Relaxed structures: Cm ScAl3N4(010) [wurtzite (11-20)] on P63/mmc InGaO3(0001)

1 cell of ScAl3N4(010) on 6 of InGaO3(0001), with [001] along [01-10]; the film is strained by +2.9% and −1.5% in the plane and −0.4% along its normal. The learned potential PET-MAD placed the film on the substrate, for up to three pairs of terminations. DFT then relaxed up to 6 Å on each side of the interface, with the rest of the substrate held and the rest of the film rigid, and the same atoms of each slab alone.

The interface (36 Al, 18 Ga, 18 In, 48 N, 54 O and 12 Sc atoms), relaxed in r2SCAN+rVV10:
186
Lattice="-4.9823 -2.8765 0 4.9823 -8.6296 0 0 0 51.2" pbc="T T F"
O 1.264 -8.862 6.843
O -0.396 -5.986 6.843
O -2.057 -3.109 6.843
Ga 0.373 -7.459 7.543
Ga -1.288 -4.582 7.543
Ga -2.949 -1.706 7.543
O 0.043 -7.645 9.325
O -1.617 -4.769 9.325
O -3.278 -1.892 9.325
O 3.28 -7.694 9.407
O 1.619 -4.818 9.407
O -0.042 -1.941 9.407
In 3.279 -5.777 10.363
In 1.618 -2.9 10.363
In -0.042 -0.024 10.363
In 1.691 -8.611 10.519
In 0.03 -5.734 10.519
In -1.631 -2.858 10.519
O 0.01 -9.581 11.45
O -1.651 -6.705 11.45
O -3.312 -3.828 11.45
O 3.31 -9.593 11.526
O 1.65 -6.716 11.526
O -0.011 -3.84 11.526
Ga 0 -9.588 13.444
O 1.661 -8.629 13.444
Ga -1.661 -6.712 13.444
Ga 1.661 -6.712 13.444
O 0 -5.753 13.444
O 3.321 -5.753 13.444
Ga -3.322 -3.835 13.444
Ga 0 -3.835 13.444
O -1.661 -2.876 13.444
O 1.661 -2.876 13.444
Ga -1.661 -0.959 13.444
O 0 0 13.444
O 0 -9.588 15.399
O -1.661 -6.712 15.399
O 1.661 -6.712 15.399
O -3.322 -3.835 15.399
O 0 -3.835 15.399
O -1.661 -0.959 15.399
In 1.661 -8.629 16.45
In 0 -5.753 16.45
In 3.321 -5.753 16.45
In -1.661 -2.876 16.45
In 1.661 -2.876 16.45
In 0 0 16.45
O 0 -7.671 17.502
O 3.322 -7.671 17.502
O -1.661 -4.794 17.502
O 1.661 -4.794 17.502
O -3.321 -1.918 17.502
O 0 -1.918 17.502
O 1.661 -8.629 19.457
Ga 0 -7.671 19.457
Ga 3.322 -7.671 19.457
O 0 -5.753 19.457
O 3.321 -5.753 19.457
Ga -1.661 -4.794 19.457
Ga 1.661 -4.794 19.457
O -1.661 -2.876 19.457
O 1.661 -2.876 19.457
Ga -3.321 -1.918 19.457
Ga 0 -1.918 19.457
O 0 0 19.457
O -0.021 -7.703 21.427
O 3.353 -7.73 21.41
O -1.756 -4.852 21.416
O 1.644 -4.742 21.417
O -3.345 -1.93 21.413
O 0.12 -1.856 21.373
In -1.609 -2.884 22.128
In 3.311 -5.761 22.433
In -0.002 -0.023 22.448
In 1.688 -8.599 22.535
In 0.051 -5.717 22.545
In 1.602 -2.907 22.618
O 1.718 -6.702 23.43
O -0.228 -3.716 23.431
O 0.089 -9.684 23.517
O -1.623 -6.645 23.495
O -1.622 -1.23 23.468
O -3.753 -4.038 24.112
Ga -0.428 -1.742 24.928
Ga -1.88 -6.766 25.329
Ga -0.017 -9.874 25.374
O 1.352 -4.006 25.393
O 4.075 -8.612 25.577
O -0.84 -8.272 25.68
Sc -2.766 -3.324 26.241
N -0.795 -2.662 26.583
N 1.394 -10.074 26.668
N 1.78 -7.126 26.672
N -1.016 -5.752 26.74
Al 0.259 -4.289 26.697
Al 2.721 -8.645 26.769
Al 0.054 -7.378 26.953
N -3.296 -4.207 27.986
Sc 2.454 -6.041 28.156
Al -2.26 -5.781 28.221
Al -0.169 -1.658 28.185
Al 0.312 -10.064 28.332
N 3.902 -8.6 28.326
N 1.346 -4.24 28.267
N -0.524 -8.375 28.411
Sc -2.558 -3.225 29.707
N 1.746 -7.055 29.826
N -1.117 -5.66 29.822
Al 0.308 -4.252 29.847
N -0.579 -2.566 29.805
N 1.424 -10.049 29.867
Al 2.763 -8.644 29.868
Al -0.085 -7.371 29.903
Al 0.319 -10.007 31.434
N 3.91 -8.554 31.438
Sc 2.436 -6.034 31.412
Al -2.219 -5.755 31.427
N -3.239 -4.176 31.374
N 1.379 -4.234 31.431
Al -0.101 -1.624 31.404
N -0.555 -8.309 31.46
N 1.379 -9.983 33.013
Al 2.786 -8.643 33.012
Al -0.088 -7.373 33.013
N 1.755 -7.07 33.014
N -1.069 -5.676 33.013
Al 0.313 -4.23 33.012
Sc -2.558 -3.154 33.014
N -0.566 -2.544 33.013
Al 0.313 -9.983 34.607
N 3.913 -8.553 34.608
N -0.566 -8.297 34.608
Sc 2.424 -6.031 34.609
Al -2.196 -5.767 34.607
N -3.227 -4.194 34.608
N 1.379 -4.23 34.608
Al -0.088 -1.62 34.608
N 1.379 -9.983 36.203
Al 2.786 -8.643 36.202
Al -0.088 -7.373 36.203
N 1.755 -7.07 36.203
N -1.069 -5.676 36.203
Al 0.313 -4.23 36.202
Sc -2.558 -3.154 36.204
N -0.566 -2.544 36.203
Al 0.313 -9.983 37.797
N 3.913 -8.553 37.798
N -0.566 -8.297 37.798
Sc 2.424 -6.031 37.799
Al -2.196 -5.767 37.797
N -3.227 -4.194 37.799
N 1.379 -4.23 37.798
Al -0.088 -1.62 37.798
N 1.379 -9.983 39.393
Al 2.786 -8.643 39.392
Al -0.088 -7.373 39.393
N 1.755 -7.07 39.394
N -1.069 -5.676 39.393
Al 0.313 -4.23 39.392
Sc -2.558 -3.154 39.394
N -0.566 -2.544 39.393
Al 0.304 -9.998 40.927
Al -2.217 -5.774 40.946
N 3.902 -8.56 40.969
N -0.578 -8.304 40.965
Sc 2.409 -6.053 41.042
N 1.374 -4.251 40.955
N -3.222 -4.183 41.036
Al -0.08 -1.633 40.968
N 1.404 -10.025 42.521
Al 2.751 -8.656 42.57
Al -0.136 -7.407 42.601
N -1.103 -5.699 42.566
Al 0.312 -4.316 42.574
N -0.537 -2.593 42.571
N 1.717 -7.096 42.687
Sc -2.525 -3.199 42.711
Al 0.063 -10.023 43.786
Al -2.457 -5.859 43.893
Al 0.026 -1.458 43.912
N 3.971 -8.599 44.012
N 1.452 -4.413 44.021
N -0.693 -8.421 44.061
N -3.206 -4.271 44.288
Sc 2.381 -6.119 44.368

The strained slab of Cm ScAl3N4(010) [wurtzite (11-20)] alone (36 Al, 48 N and 12 Sc atoms), relaxed in r2SCAN+rVV10:
96
Lattice="-4.9823 -2.8765 0 4.9823 -8.6296 0 0 0 32" pbc="T T F"
Sc -2.641 -3.283 7.028
N 1.758 -7.198 7.099
N 1.446 -10.207 7.411
N -1.024 -5.777 7.401
N -0.736 -2.723 7.38
Al 2.518 -8.777 7.522
Al 0.008 -7.264 7.484
Al 0.035 -4.319 7.643
Sc 2.45 -6.117 8.679
N -3.288 -4.273 8.704
Al 0.297 -10.106 8.848
N -0.553 -8.39 8.844
Al -2.249 -5.824 8.833
Al -0.151 -1.689 8.812
N 3.868 -8.614 8.851
N 1.394 -4.323 8.894
Sc -2.567 -3.216 10.319
Al -0.104 -7.414 10.439
N 1.738 -7.098 10.353
N -1.096 -5.709 10.445
N 1.366 -10.05 10.458
Al 2.743 -8.69 10.458
Al 0.304 -4.281 10.496
N -0.572 -2.589 10.454
Al 0.304 -10.027 12.026
N 3.892 -8.574 12.018
N -0.574 -8.332 12.021
Sc 2.422 -6.084 11.981
Al -2.215 -5.783 12.026
N 1.392 -4.275 12.043
N -3.238 -4.203 11.98
Al -0.097 -1.644 12.015
N 1.369 -10.01 13.606
Al 2.776 -8.67 13.605
Al -0.098 -7.4 13.606
N 1.745 -7.097 13.607
N -1.079 -5.703 13.606
Al 0.303 -4.257 13.605
Sc -2.568 -3.181 13.607
N -0.576 -2.571 13.606
Al 0.303 -10.01 15.2
N 3.904 -8.58 15.201
N -0.576 -8.324 15.201
Sc 2.414 -6.057 15.202
Al -2.206 -5.794 15.2
N 1.37 -4.257 15.201
N -3.237 -4.221 15.202
Al -0.097 -1.647 15.201
N 1.369 -10.01 16.796
Al 2.776 -8.67 16.795
Al -0.098 -7.4 16.796
N 1.745 -7.097 16.797
N -1.079 -5.703 16.796
Al 0.303 -4.257 16.795
Sc -2.568 -3.181 16.797
N -0.576 -2.571 16.796
Al 0.303 -10.01 18.39
N 3.904 -8.58 18.391
N -0.576 -8.324 18.391
Sc 2.414 -6.057 18.392
Al -2.206 -5.794 18.39
N 1.37 -4.257 18.391
N -3.237 -4.221 18.392
Al -0.097 -1.647 18.391
N 1.369 -10.01 19.986
Al 2.776 -8.67 19.985
Al -0.098 -7.4 19.986
N 1.745 -7.097 19.987
N -1.079 -5.703 19.986
Al 0.303 -4.257 19.985
Sc -2.568 -3.181 19.987
N -0.576 -2.571 19.986
Al 0.294 -10.025 21.52
Al -2.226 -5.801 21.539
N 1.364 -4.278 21.548
N 3.893 -8.587 21.563
N -0.587 -8.331 21.559
Sc 2.4 -6.08 21.635
N -3.232 -4.21 21.629
Al -0.09 -1.66 21.561
N 1.394 -10.052 23.114
Al 2.742 -8.683 23.163
Al -0.145 -7.434 23.194
N -1.112 -5.726 23.159
Al 0.303 -4.343 23.168
N -0.546 -2.62 23.164
N 1.707 -7.123 23.279
Sc -2.534 -3.226 23.304
Al 0.054 -10.05 24.379
Al -2.467 -5.886 24.486
Al 0.017 -1.485 24.505
N 3.962 -8.626 24.605
N 1.443 -4.44 24.614
N -0.702 -8.448 24.654
N -3.216 -4.298 24.881
Sc 2.372 -6.146 24.961
